Relaxed surfaces of Hf3Os2Hg2 (I4/mmm)

Miller indices refer to the conventional cell with roughly a = 3.2 Å, c = 25.3 Å. A slab's termination, or an adsorbate's site, needn't be the most stable one. Unless it was free, the lattice is the bulk crystal's, which may come from another functional.

A (001) slab with H added as an adsorbate (1 H, 12 Hf, 8 Hg and 8 Os atoms), relaxed in r2SCAN with the first 16 atoms held:
29
Lattice="6.3758 0 0 0 6.3758 0 0 0 25.902" pbc="T T F"
Hg 0 0 6.348
Hg 3.188 0 6.348
Hg 0 3.188 6.348
Hg 3.188 3.188 6.348
Hf 1.594 1.594 8.402
Hf 4.782 1.594 8.402
Hf 1.594 4.782 8.402
Hf 4.782 4.782 8.402
Os 0 0 10.033
Os 3.188 0 10.033
Os 0 3.188 10.033
Os 3.188 3.188 10.033
Hf 1.594 1.594 11.701
Hf 4.782 1.594 11.701
Hf 1.594 4.782 11.701
Hf 4.782 4.782 11.701
Os 0 0 13.341
Os 3.188 0 13.378
Os 0 3.187 13.378
Os 3.188 3.188 13.392
Hf 1.561 1.563 15.008
Hf 4.815 1.561 15.011
Hf 1.565 4.812 15.004
Hf 4.812 4.814 15.007
Hg 3.185 3.191 17.049
Hg 3.181 0.001 17.097
Hg 0 3.198 17.097
Hg 6.358 0.026 17.448
H 0.023 6.344 19.147

A (001) slab with H added as an adsorbate (1 H, 12 Hf, 8 Hg and 8 Os atoms), relaxed in r2SCAN with the first 16 atoms held:
29
Lattice="6.3758 0 0 0 6.3758 0 0 0 25.902" pbc="T T F"
Hg 0 0 6.348
Hg 3.188 0 6.348
Hg 0 3.188 6.348
Hg 3.188 3.188 6.348
Hf 1.594 1.594 8.402
Hf 4.782 1.594 8.402
Hf 1.594 4.782 8.402
Hf 4.782 4.782 8.402
Os 0 0 10.033
Os 3.188 0 10.033
Os 0 3.188 10.033
Os 3.188 3.188 10.033
Hf 1.594 1.594 11.701
Hf 4.782 1.594 11.701
Hf 1.594 4.782 11.701
Hf 4.782 4.782 11.701
Os 3.195 0 13.361
Os 6.369 0 13.361
Os 3.193 3.188 13.386
Os 6.371 3.188 13.386
Hf 1.594 1.588 14.95
Hf 1.594 4.788 14.95
Hf 4.782 1.539 15.067
Hf 4.782 4.837 15.067
Hg 0.016 3.188 17.051
Hg 3.171 3.188 17.051
Hg 0.026 0 17.237
Hg 3.162 0 17.237
H 1.594 0 18.39

A (001) slab (12 Hf, 8 Hg and 8 Os atoms), relaxed in r2SCAN with the first 16 atoms held:
28
Lattice="6.3758 0 0 0 6.3758 0 0 0 25.902" pbc="T T F"
Hg 0 0 6.348
Hg 3.188 0 6.348
Hg 0 3.188 6.348
Hg 3.188 3.188 6.348
Hf 1.594 1.594 8.402
Hf 4.782 1.594 8.402
Hf 1.594 4.782 8.402
Hf 4.782 4.782 8.402
Os 0 0 10.033
Os 3.188 0 10.033
Os 0 3.188 10.033
Os 3.188 3.188 10.033
Hf 1.594 1.594 11.701
Hf 4.782 1.594 11.701
Hf 1.594 4.782 11.701
Hf 4.782 4.782 11.701
Os 0 0 13.367
Os 3.188 0 13.367
Os 0 3.188 13.367
Os 3.188 3.188 13.367
Hf 1.594 1.594 15.001
Hf 4.781 1.594 15.001
Hf 1.593 4.783 15.001
Hf 4.782 4.782 15.001
Hg 0 0 17.056
Hg 3.188 0 17.057
Hg 0 3.189 17.057
Hg 3.188 3.188 17.058
